Relaxed structures: Pnma Ni2Si(001) on I4/mmm Ba4Sb2O(001)

6 cells of Ni2Si(001) on 4 of Ba4Sb2O(001), with [010] along [1-10]; the film is strained by +0.8% and +0.4% in the plane and −0.2% along its normal. The learned potential PET-MAD placed the film on the substrate, for up to three pairs of terminations. DFT then relaxed up to 6 Å on each side of the interface, with the rest of the substrate held and the rest of the film rigid, and the same atoms of each slab alone.

The interface (48 Ba, 96 Ni, 12 O, 24 Sb and 48 Si atoms), relaxed in r2SCAN+rVV10:
228
Lattice="5.2513 5.2513 0 -10.5025 10.5025 0 0 0 53.76" pbc="T T F"
Ba 0 0.003 7.138
Ba -5.252 5.254 7.138
Ba 0 5.254 7.138
Ba -5.252 10.506 7.138
Sb -2.625 2.626 7.705
Sb 2.627 2.626 7.705
Sb -7.876 7.878 7.705
Sb -2.625 7.878 7.705
O -5.246 5.254 9.774
O 0.005 5.254 9.774
O -10.497 10.505 9.774
O -5.246 10.505 9.774
Ba 0.003 2.629 10.125
Ba -2.628 5.251 10.122
Ba 2.623 5.251 10.122
Ba -5.248 7.88 10.125
Ba 0.003 7.88 10.125
Ba -7.879 10.502 10.122
Ba -2.628 10.502 10.122
Ba -5.249 13.131 10.125
Sb -2.626 2.626 12.759
Sb 2.626 2.626 12.759
Sb -7.877 7.877 12.759
Sb -2.626 7.877 12.759
Ba 0 0 13.359
Ba -5.251 5.251 13.359
Ba 0 5.251 13.359
Ba -5.251 10.502 13.359
Ba -2.626 2.626 16.258
Ba 2.626 2.626 16.258
Ba -7.877 7.877 16.258
Ba -2.626 7.877 16.258
Sb 0 0 16.858
Sb -5.251 5.251 16.858
Sb 0 5.251 16.858
Sb -5.251 10.502 16.858
O -2.626 2.626 19.366
Ba 0 2.626 19.366
O 2.626 2.626 19.366
Ba -2.626 5.251 19.366
Ba 2.626 5.251 19.366
O -7.877 7.877 19.366
Ba -5.251 7.877 19.366
O -2.626 7.877 19.366
Ba 0 7.877 19.366
Ba -7.877 10.502 19.366
Ba -2.626 10.502 19.366
Ba -5.251 13.128 19.366
Sb 0 0 21.875
Sb -5.251 5.251 21.875
Sb 0 5.251 21.875
Sb -5.251 10.502 21.875
Ba -2.626 2.626 22.474
Ba 2.626 2.626 22.474
Ba -7.877 7.877 22.474
Ba -2.626 7.877 22.474
Ba 0 0 25.374
Ba -5.251 5.251 25.374
Ba 0 5.251 25.374
Ba -5.251 10.502 25.374
Sb -2.626 2.626 25.974
Sb 2.626 2.626 25.974
Sb -7.877 7.877 25.974
Sb -2.626 7.877 25.974
O -5.241 10.493 28.12
O -0.028 0.029 28.183
O 0.007 5.245 28.155
O -5.248 5.249 28.261
Ba -2.608 5.229 28.397
Ba -5.28 7.895 28.356
Ba 0.022 7.861 28.397
Ba -7.88 10.514 28.403
Ba -2.643 10.534 28.356
Ba -5.263 13.132 28.404
Ba 0.039 2.625 28.5
Ba 2.629 5.217 28.497
Sb -7.935 7.937 30.905
Sb -2.669 7.921 30.87
Sb -2.652 2.654 31.023
Sb -7.7 12.952 31.143
Ba -5.341 5.342 31.364
Ba -5.066 10.319 31.513
Ba -0.034 0.034 31.626
Ba -0.274 5.529 31.705
Ni -8.782 8.786 33.235
Ni -1.999 2.003 33.426
Ni -2.811 8.067 33.441
Ni -6.633 11.887 33.409
Ni 0.688 4.566 34.041
Si 0.16 2.433 34.117
Si 2.821 5.096 34.118
Ni -5.476 5.479 34.092
Si -3.304 5.949 34.145
Si -0.693 8.558 34.145
Si -6.957 9.637 34.148
Si -4.383 12.212 34.148
Ni -1.698 4.337 34.541
Ni 0.919 6.952 34.541
Ni -5.325 7.932 34.533
Ni -2.678 10.581 34.533
Ni -8.742 11.26 34.471
Ni -6.006 13.997 34.471
Ni -5.116 10.371 35.248
Ni -0.703 0.707 35.293
Ni -1.642 6.896 35.35
Ni -7.814 7.818 35.326
Ni 2.082 3.172 35.351
Ni -4.053 4.057 35.39
Si -3.48 8.735 35.621
Si -2.469 2.473 35.662
Si -9.564 9.567 35.669
Si -6.88 12.135 35.675
Si -0.116 5.371 35.879
Si -6.311 6.315 35.887
Ni -0.334 3.073 36.375
Ni 2.182 5.589 36.376
Ni -3.987 6.505 36.355
Ni -1.25 9.242 36.355
Ni -7.407 10.042 36.438
Ni -4.788 12.662 36.438
Ni -2.156 4.808 37.007
Ni 0.447 7.411 37.007
Ni -5.658 8.324 37.026
Ni -3.07 10.913 37.026
Ni -9.18 11.761 36.964
Ni -6.506 14.435 36.964
Si -0.871 0.874 37.587
Si 1.795 3.459 37.607
Si -4.371 4.374 37.614
Si -1.755 7.009 37.623
Si -7.865 7.868 37.637
Si -5.273 10.527 37.594
Ni -3.342 8.597 37.948
Ni -2.476 2.481 37.968
Ni 0.188 5.067 38.045
Ni -5.965 5.969 38.041
Ni -9.469 9.473 37.987
Ni -6.876 12.131 37.983
Ni 0.036 2.579 38.843
Ni 2.674 5.217 38.843
Ni -3.462 6.096 38.845
Ni -0.843 8.716 38.845
Ni -6.963 9.597 38.866
Ni -4.344 12.216 38.866
Si -1.577 4.207 39.2
Si 1.048 6.833 39.2
Si -5.078 7.708 39.2
Si -2.452 10.334 39.2
Si -8.579 11.209 39.2
Si -5.953 13.835 39.2
Ni 2.367 2.883 39.854
Ni 4.993 5.508 39.854
Ni -1.134 6.383 39.854
Ni 1.492 9.009 39.854
Ni -4.635 9.884 39.854
Ni -2.009 12.51 39.854
Ni -2.01 2.01 40.461
Ni 0.616 4.636 40.461
Ni -5.511 5.511 40.461
Ni -2.885 8.137 40.461
Ni -9.012 9.012 40.461
Ni -6.386 11.637 40.461
Si 0.172 2.46 41.117
Si 2.797 5.086 41.117
Si -3.329 5.961 41.117
Si -0.704 8.586 41.117
Si -6.83 9.462 41.117
Si -4.205 12.087 41.117
Ni -1.71 4.323 41.482
Ni 0.916 6.949 41.482
Ni -5.21 7.824 41.482
Ni -2.585 10.45 41.482
Ni -8.711 11.325 41.482
Ni -6.086 13.95 41.482
Ni 1.929 3.322 42.313
Ni 4.554 5.947 42.313
Ni -1.572 6.822 42.313
Ni 1.053 9.448 42.313
Ni -5.073 10.323 42.313
Ni -2.448 12.949 42.313
Si 0.043 5.201 42.708
Si 2.669 7.827 42.708
Si -3.458 8.702 42.708
Si -0.832 11.328 42.708
Si -6.959 12.203 42.708
Si -4.333 14.829 42.708
Ni -0.387 3.007 43.343
Ni 2.239 5.633 43.343
Ni -3.888 6.508 43.343
Ni -1.262 9.134 43.343
Ni -7.388 10.009 43.343
Ni -4.763 12.634 43.343
Ni -2.131 4.75 43.894
Ni 0.495 7.376 43.894
Ni -5.632 8.251 43.894
Ni -3.006 10.877 43.894
Ni -9.133 11.752 43.894
Ni -6.507 14.378 43.894
Si 1.783 3.464 44.575
Si 4.409 6.09 44.575
Si -1.717 6.965 44.575
Si 0.908 9.591 44.575
Si -5.218 10.466 44.575
Si -2.592 13.092 44.575
Ni 0.21 5.038 45.007
Ni 2.836 7.663 45.007
Ni -3.291 8.539 45.007
Ni -0.665 11.164 45.007
Ni -6.791 12.04 45.007
Ni -4.166 14.665 45.007
Ni 0.029 2.594 45.797
Ni 2.655 5.22 45.797
Ni -3.472 6.095 45.797
Ni -0.846 8.72 45.797
Ni -6.973 9.596 45.797
Ni -4.347 12.221 45.797
Si -1.616 4.239 46.17
Si 1.009 6.865 46.17
Si -5.117 7.74 46.17
Si -2.491 10.366 46.17
Si -8.618 11.241 46.17
Si -5.992 13.867 46.17
Ni 2.367 2.882 46.637
Ni 4.993 5.507 46.637
Ni -1.134 6.383 46.637
Ni 1.492 9.008 46.637
Ni -4.635 9.883 46.637
Ni -2.009 12.509 46.637

The strained slab of Pnma Ni2Si(001) alone (96 Ni and 48 Si atoms), relaxed in r2SCAN+rVV10:
144
Lattice="5.2513 5.2513 0 -10.5025 10.5025 0 0 0 26.88" pbc="T T F"
Ni -2.049 2.059 6.962
Ni 0.572 4.681 6.961
Ni -2.924 8.189 6.973
Ni -9.057 9.065 6.956
Ni -0.307 10.806 6.971
Ni -6.434 11.689 6.956
Si 0.103 2.528 7.401
Si 2.724 5.158 7.402
Si -3.403 6.034 7.403
Si -0.767 8.649 7.402
Si -6.907 9.538 7.403
Si -4.284 12.167 7.403
Ni -1.776 4.406 7.805
Ni 0.856 7.026 7.806
Ni -5.278 7.909 7.806
Ni -2.658 10.539 7.807
Ni -8.776 11.407 7.807
Ni -6.152 14.034 7.806
Ni -0.717 0.722 8.609
Ni 1.909 3.348 8.609
Ni -4.216 4.222 8.609
Ni -1.591 6.846 8.609
Ni -7.724 7.729 8.606
Ni -5.099 10.355 8.606
Si -2.639 2.645 9.015
Si -0.014 5.269 9.014
Si -6.148 6.152 9.018
Si -3.523 8.779 9.019
Si -9.642 9.646 9.014
Si -7.016 12.272 9.014
Ni -0.427 3.057 9.692
Ni 2.199 5.683 9.693
Ni -3.928 6.559 9.691
Ni -1.303 9.184 9.688
Ni -7.429 10.06 9.695
Ni -4.804 12.686 9.696
Ni 1.315 1.316 10.269
Ni 3.941 3.941 10.269
Ni -2.186 4.816 10.268
Ni 0.44 7.442 10.268
Ni -5.687 8.318 10.27
Ni -3.062 10.943 10.271
Si -0.892 0.896 10.892
Si 1.733 3.522 10.892
Si -4.393 4.397 10.891
Si -1.768 7.023 10.891
Si -7.895 7.899 10.892
Si -5.27 10.524 10.892
Ni -2.495 2.501 11.278
Ni 0.13 5.126 11.277
Ni -5.995 6 11.278
Ni -3.37 8.626 11.278
Ni -9.498 9.503 11.278
Ni -6.872 12.128 11.278
Ni 0.013 2.616 12.135
Ni 2.639 5.241 12.135
Ni -3.487 6.116 12.134
Ni -0.862 8.742 12.134
Ni -6.989 9.617 12.136
Ni -4.363 12.243 12.136
Si -1.604 4.235 12.483
Si 1.022 6.86 12.483
Si -5.105 7.736 12.483
Si -2.479 10.361 12.483
Si -8.606 11.236 12.483
Si -5.98 13.862 12.483
Ni -0.285 0.285 13.137
Ni 2.34 2.91 13.137
Ni -3.786 3.785 13.137
Ni -1.161 6.411 13.137
Ni -7.287 7.286 13.137
Ni -4.661 9.912 13.137
Ni -2.037 2.038 13.744
Ni 0.589 4.663 13.744
Ni -5.538 5.539 13.744
Ni -2.912 8.164 13.744
Ni -9.038 9.039 13.744
Ni -6.413 11.665 13.744
Si 0.145 2.488 14.4
Si 2.77 5.113 14.4
Si -3.356 5.988 14.4
Si -0.73 8.614 14.4
Si -6.857 9.489 14.4
Si -4.231 12.115 14.4
Ni -1.736 4.351 14.765
Ni 0.889 6.976 14.765
Ni -5.237 7.852 14.765
Ni -2.612 10.477 14.765
Ni -8.738 11.352 14.765
Ni -6.113 13.978 14.765
Ni -0.724 0.724 15.597
Ni 1.902 3.349 15.597
Ni -4.225 4.224 15.597
Ni -1.599 6.85 15.597
Ni -7.726 7.725 15.597
Ni -5.1 10.351 15.597
Si 0.016 5.229 15.991
Si 2.642 7.854 15.991
Si -3.485 8.73 15.991
Si -0.859 11.355 15.991
Si -6.986 12.231 15.991
Si -4.36 14.856 15.991
Ni -0.414 3.035 16.626
Ni 2.212 5.66 16.626
Ni -3.914 6.536 16.626
Ni -1.289 9.161 16.626
Ni -7.415 10.036 16.626
Ni -4.79 12.662 16.626
Ni -2.158 4.778 17.177
Ni 0.468 7.404 17.177
Ni -5.659 8.279 17.177
Ni -3.033 10.905 17.177
Ni -9.159 11.78 17.177
Ni -6.534 14.405 17.177
Si 1.757 3.492 17.858
Si 4.382 6.118 17.858
Si -1.744 6.993 17.858
Si 0.881 9.618 17.858
Si -5.245 10.494 17.858
Si -2.619 13.119 17.858
Ni 0.184 5.066 18.29
Ni 2.809 7.691 18.29
Ni -3.317 8.566 18.29
Ni -0.692 11.192 18.29
Ni -6.818 12.067 18.29
Ni -4.193 14.693 18.29
Ni 0.002 2.622 19.08
Ni 2.628 5.247 19.08
Ni -3.499 6.122 19.08
Ni -0.873 8.748 19.08
Ni -6.999 9.623 19.08
Ni -4.374 12.249 19.08
Si -1.643 4.267 19.453
Si 0.983 6.893 19.453
Si -5.144 7.768 19.453
Si -2.518 10.393 19.453
Si -8.645 11.269 19.453
Si -6.019 13.894 19.453
Ni 2.34 2.909 19.92
Ni 4.966 5.535 19.92
Ni -1.161 6.41 19.92
Ni 1.465 9.036 19.92
Ni -4.661 9.911 19.92
Ni -2.036 12.537 19.92

The interface (48 Ba, 96 Ni, 12 O, 24 Sb and 48 Si atoms), relaxed in r2SCAN+rVV10:
228
Lattice="5.2513 5.2513 0 -10.5025 10.5025 0 0 0 53.76" pbc="T T F"
Ba 0 0.003 7.403
Ba -5.252 5.254 7.403
Ba 0 5.254 7.403
Ba -5.252 10.506 7.403
Sb -2.625 2.626 7.97
Sb 2.627 2.626 7.97
Sb -7.876 7.878 7.97
Sb -2.625 7.878 7.97
O -5.246 5.254 10.039
O 0.005 5.254 10.039
O -10.497 10.505 10.039
O -5.246 10.505 10.039
Ba 0.003 2.629 10.39
Ba -2.628 5.251 10.387
Ba 2.623 5.251 10.387
Ba -5.248 7.88 10.39
Ba 0.003 7.88 10.39
Ba -7.879 10.502 10.387
Ba -2.628 10.502 10.387
Ba -5.249 13.131 10.39
Sb -2.626 2.626 13.024
Sb 2.626 2.626 13.024
Sb -7.877 7.877 13.024
Sb -2.626 7.877 13.024
Ba 0 0 13.624
Ba -5.251 5.251 13.624
Ba 0 5.251 13.624
Ba -5.251 10.502 13.624
Ba -2.626 2.626 16.523
Ba 2.626 2.626 16.523
Ba -7.877 7.877 16.523
Ba -2.626 7.877 16.523
Sb 0 0 17.123
Sb -5.251 5.251 17.123
Sb 0 5.251 17.123
Sb -5.251 10.502 17.123
O -2.626 2.626 19.631
Ba 0 2.626 19.631
O 2.626 2.626 19.631
Ba -2.626 5.251 19.631
Ba 2.626 5.251 19.631
O -7.877 7.877 19.631
Ba -5.251 7.877 19.631
O -2.626 7.877 19.631
Ba 0 7.877 19.631
Ba -7.877 10.502 19.631
Ba -2.626 10.502 19.631
Ba -5.251 13.128 19.631
Sb 0 0 22.14
Sb -5.251 5.251 22.14
Sb 0 5.251 22.14
Sb -5.251 10.502 22.14
Ba -2.626 2.626 22.739
Ba 2.626 2.626 22.739
Ba -7.877 7.877 22.739
Ba -2.626 7.877 22.739
Ba 0 0 25.639
Ba -5.251 5.251 25.639
Ba 0 5.251 25.639
Ba -5.251 10.502 25.639
Sb -2.626 2.626 26.238
Sb 2.626 2.626 26.238
Sb -7.877 7.877 26.238
Sb -2.626 7.877 26.238
O -5.241 5.242 28.382
O -0.012 5.264 28.423
O -10.498 10.499 28.488
O -5.266 10.518 28.456
Ba -2.629 5.265 28.623
Ba -0.011 7.882 28.62
Ba -0.005 2.642 28.724
Ba 2.611 5.256 28.726
Ba -5.24 7.873 28.679
Ba -7.881 10.497 28.655
Ba -2.621 10.49 28.678
Ba -5.244 13.133 28.653
Sb -2.653 2.658 31.219
Sb 2.619 2.636 31.321
Sb -7.656 7.657 31.317
Sb -2.806 8.06 31.395
Ba 0.101 10.4 31.504
Ba -5.31 10.565 31.507
Ba -0.218 5.473 31.628
Ba -10.453 10.457 31.613
Ni -5.887 8.004 33.334
Ni -2.751 11.142 33.336
Ni -2.013 4.039 33.402
Ni 1.222 7.266 33.401
Ni -8.678 11.784 33.477
Ni -6.528 13.935 33.477
Si 0.022 2.669 33.89
Si 2.587 5.234 33.89
Si -3.24 5.928 33.925
Si -0.669 8.488 33.926
Si -7.221 9.718 33.879
Si -4.463 12.481 33.877
Ni -3.028 8.289 34.16
Ni -5.635 5.638 34.52
Ni 0.416 4.841 34.582
Ni -9.294 9.301 34.584
Ni -6.54 11.797 34.628
Ni -2.097 2.104 34.735
Ni -4.822 10.076 34.861
Ni -0.446 0.449 34.952
Ni -7.541 7.547 35.113
Ni 2.139 3.118 35.165
Ni -3.949 3.953 35.203
Ni -1.349 6.602 35.176
Si -5.245 7.872 35.51
Si -2.618 10.502 35.513
Si -1.715 4.357 35.681
Si 0.897 6.972 35.68
Si -8.766 11.395 35.738
Si -6.137 14.021 35.737
Ni -3.684 6.322 36.128
Ni -1.067 8.939 36.127
Ni -0.114 2.754 36.184
Ni 2.502 5.371 36.184
Ni -7.127 9.775 36.155
Ni -4.518 12.382 36.154
Ni -3.558 8.813 36.814
Ni -6.202 6.207 36.905
Ni -2.623 2.626 37.005
Ni -0.047 5.303 36.981
Ni -9.659 9.664 36.982
Ni -6.986 12.242 36.98
Si -0.985 0.991 37.286
Si -4.602 4.606 37.337
Si -1.949 7.205 37.343
Si -8.023 8.027 37.338
Si -5.35 10.607 37.264
Si 1.567 3.69 37.365
Ni -2.371 4.978 37.939
Ni 0.279 7.628 37.94
Ni -5.816 8.466 37.938
Ni -3.209 11.072 37.938
Ni 1.181 1.484 37.983
Ni 3.775 4.076 37.982
Ni -0.604 3.23 38.596
Ni 2.026 5.859 38.596
Ni -4.101 6.741 38.585
Ni -1.486 9.356 38.585
Ni -7.591 10.217 38.59
Ni -4.961 12.847 38.59
Si -2.777 2.776 39.229
Si -0.151 5.402 39.229
Si -6.278 6.277 39.229
Si -3.652 8.902 39.229
Si -9.778 9.778 39.229
Si -7.153 12.403 39.229
Ni -0.894 0.912 39.597
Ni 1.731 3.538 39.597
Ni -4.395 4.413 39.597
Ni -1.77 7.038 39.597
Ni -7.896 7.914 39.597
Ni -5.27 10.539 39.597
Ni -1.917 4.558 40.439
Ni 0.709 7.184 40.439
Ni -5.418 8.059 40.439
Ni -2.792 10.684 40.439
Ni -8.919 11.56 40.439
Ni -6.293 14.185 40.439
Si -0.035 2.694 40.805
Si 2.591 5.319 40.805
Si -3.536 6.194 40.805
Si -0.91 8.82 40.805
Si -7.037 9.695 40.805
Si -4.411 12.321 40.805
Ni -2.217 2.244 41.459
Ni 0.408 4.87 41.459
Ni -5.718 5.745 41.459
Ni -3.092 8.371 41.459
Ni -9.219 9.246 41.459
Ni -6.593 11.872 41.459
Ni -0.465 0.492 42.026
Ni 2.161 3.118 42.026
Ni -3.966 3.993 42.026
Ni -1.34 6.619 42.026
Ni -7.467 7.494 42.026
Ni -4.841 10.12 42.026
Si -1.802 4.457 42.743
Si 0.823 7.083 42.743
Si -5.303 7.958 42.743
Si -2.677 10.584 42.743
Si -8.804 11.459 42.743
Si -6.178 14.085 42.743
Ni -0.156 2.813 43.062
Ni 2.47 5.438 43.062
Ni -3.657 6.314 43.062
Ni -1.031 8.939 43.062
Ni -7.158 9.814 43.062
Ni -4.532 12.44 43.062
Ni -2.662 2.69 43.895
Ni -0.036 5.316 43.895
Ni -6.162 6.191 43.895
Ni -3.537 8.817 43.895
Ni -9.663 9.692 43.895
Ni -7.038 12.318 43.895
Si -0.997 1.029 44.23
Si 1.629 3.655 44.23
Si -4.497 4.53 44.23
Si -1.872 7.155 44.23
Si -7.998 8.031 44.23
Si -5.373 10.656 44.23
Ni 1.182 1.473 45.092
Ni 3.808 4.099 45.092
Ni -2.319 4.974 45.092
Ni 0.307 7.6 45.092
Ni -5.819 8.475 45.092
Ni -3.194 11.101 45.092
Ni -0.599 3.254 45.462
Ni 2.027 5.879 45.462
Ni -4.1 6.755 45.462
Ni -1.474 9.38 45.462
Ni -7.601 10.255 45.462
Ni -4.975 12.881 45.462
Si -2.77 2.802 46.185
Si -0.144 5.427 46.185
Si -6.271 6.302 46.185
Si -3.645 8.928 46.185
Si -9.771 9.803 46.185
Si -7.146 12.429 46.185
Ni -0.939 0.969 46.391
Ni 1.687 3.595 46.391
Ni -4.44 4.47 46.391
Ni -1.814 7.096 46.391
Ni -7.941 7.971 46.391
Ni -5.315 10.597 46.391

The strained slab of Pnma Ni2Si(001) alone (96 Ni and 48 Si atoms), relaxed in r2SCAN+rVV10:
144
Lattice="5.2513 5.2513 0 -10.5025 10.5025 0 0 0 25.92" pbc="T T F"
Ni -1.91 4.543 6.564
Ni 0.717 7.168 6.564
Ni -5.41 8.042 6.564
Ni -2.784 10.669 6.564
Ni -8.911 11.543 6.564
Ni -6.285 14.169 6.564
Si -0.057 2.69 6.795
Si 2.569 5.316 6.795
Si -3.558 6.191 6.796
Si -0.932 8.816 6.796
Si -7.059 9.691 6.795
Si -4.433 12.317 6.795
Ni -2.233 2.24 7.471
Ni 0.392 4.866 7.471
Ni -5.734 5.741 7.471
Ni -3.108 8.367 7.471
Ni -9.235 9.242 7.471
Ni -6.609 11.868 7.471
Ni -0.514 0.521 7.879
Ni 2.112 3.147 7.879
Ni -4.014 4.021 7.881
Ni -1.389 6.648 7.88
Ni -7.515 7.523 7.879
Ni -4.89 10.149 7.877
Si -1.799 4.431 8.724
Si 0.826 7.058 8.724
Si -5.301 7.934 8.724
Si -2.676 10.559 8.724
Si -8.801 11.434 8.724
Si -6.176 14.059 8.724
Ni -0.147 2.78 9.083
Ni 2.478 5.406 9.083
Ni -3.649 6.282 9.083
Ni -1.024 8.908 9.083
Ni -7.149 9.782 9.083
Ni -4.524 12.407 9.083
Ni -2.645 2.652 9.892
Ni -0.021 5.279 9.891
Ni -6.148 6.155 9.891
Ni -3.521 8.779 9.892
Ni -9.647 9.654 9.891
Ni -7.021 12.279 9.891
Si -1.018 1.025 10.246
Si 1.607 3.652 10.246
Si -4.521 4.528 10.246
Si -1.893 7.152 10.246
Si -8.02 8.028 10.246
Si -5.394 10.653 10.246
Ni 1.155 1.481 10.919
Ni 3.78 4.106 10.919
Ni -2.347 4.981 10.919
Ni 0.28 7.608 10.919
Ni -5.847 8.482 10.919
Ni -3.222 11.107 10.919
Ni -0.6 3.232 11.528
Ni 2.026 5.857 11.528
Ni -4.101 6.732 11.528
Ni -1.475 9.358 11.528
Ni -7.602 10.233 11.528
Ni -4.976 12.859 11.528
Si -2.776 2.777 12.174
Si -0.151 5.403 12.174
Si -6.277 6.278 12.174
Si -3.652 8.904 12.174
Si -9.778 9.779 12.174
Si -7.152 12.405 12.174
Ni -0.894 0.913 12.542
Ni 1.732 3.539 12.542
Ni -4.395 4.414 12.542
Ni -1.769 7.04 12.542
Ni -7.896 7.915 12.542
Ni -5.27 10.541 12.542
Ni -1.917 4.559 13.384
Ni 0.709 7.185 13.384
Ni -5.417 8.06 13.384
Ni -2.792 10.686 13.384
Ni -8.918 11.561 13.384
Ni -6.293 14.187 13.384
Si -0.035 2.695 13.751
Si 2.591 5.321 13.751
Si -3.536 6.196 13.751
Si -0.91 8.822 13.751
Si -7.036 9.697 13.751
Si -4.411 12.322 13.751
Ni -2.217 2.246 14.405
Ni 0.409 4.871 14.405
Ni -5.718 5.747 14.405
Ni -3.092 8.372 14.405
Ni -9.219 9.247 14.405
Ni -6.593 11.873 14.405
Ni -0.465 0.494 14.972
Ni 2.161 3.119 14.972
Ni -3.966 3.995 14.972
Ni -1.34 6.62 14.972
Ni -7.466 7.495 14.972
Ni -4.841 10.121 14.972
Si -1.802 4.459 15.688
Si 0.824 7.085 15.688
Si -5.303 7.96 15.688
Si -2.677 10.585 15.688
Si -8.803 11.461 15.688
Si -6.178 14.086 15.688
Ni -0.156 2.814 16.008
Ni 2.47 5.44 16.008
Ni -3.656 6.315 16.008
Ni -1.031 8.941 16.008
Ni -7.157 9.816 16.008
Ni -4.532 12.441 16.008
Ni -2.661 2.692 16.841
Ni -0.035 5.317 16.841
Ni -6.162 6.193 16.841
Ni -3.536 8.818 16.841
Ni -9.663 9.693 16.841
Ni -7.037 12.319 16.841
Si -0.996 1.03 17.176
Si 1.63 3.656 17.176
Si -4.497 4.531 17.176
Si -1.871 7.157 17.176
Si -7.998 8.032 17.176
Si -5.372 10.658 17.176
Ni 1.183 1.475 18.037
Ni 3.808 4.1 18.037
Ni -2.318 4.976 18.037
Ni 0.308 7.601 18.037
Ni -5.819 8.476 18.037
Ni -3.193 11.102 18.037
Ni -0.598 3.255 18.408
Ni 2.027 5.881 18.408
Ni -4.099 6.756 18.408
Ni -1.474 9.382 18.408
Ni -7.6 10.257 18.408
Ni -4.974 12.882 18.408
Si -2.769 2.803 19.13
Si -0.144 5.428 19.13
Si -6.27 6.304 19.13
Si -3.645 8.929 19.13
Si -9.771 9.805 19.13
Si -7.145 12.43 19.13
Ni -0.939 0.971 19.336
Ni 1.687 3.597 19.336
Ni -4.439 4.472 19.336
Ni -1.814 7.097 19.336
Ni -7.94 7.973 19.336
Ni -5.314 10.598 19.336
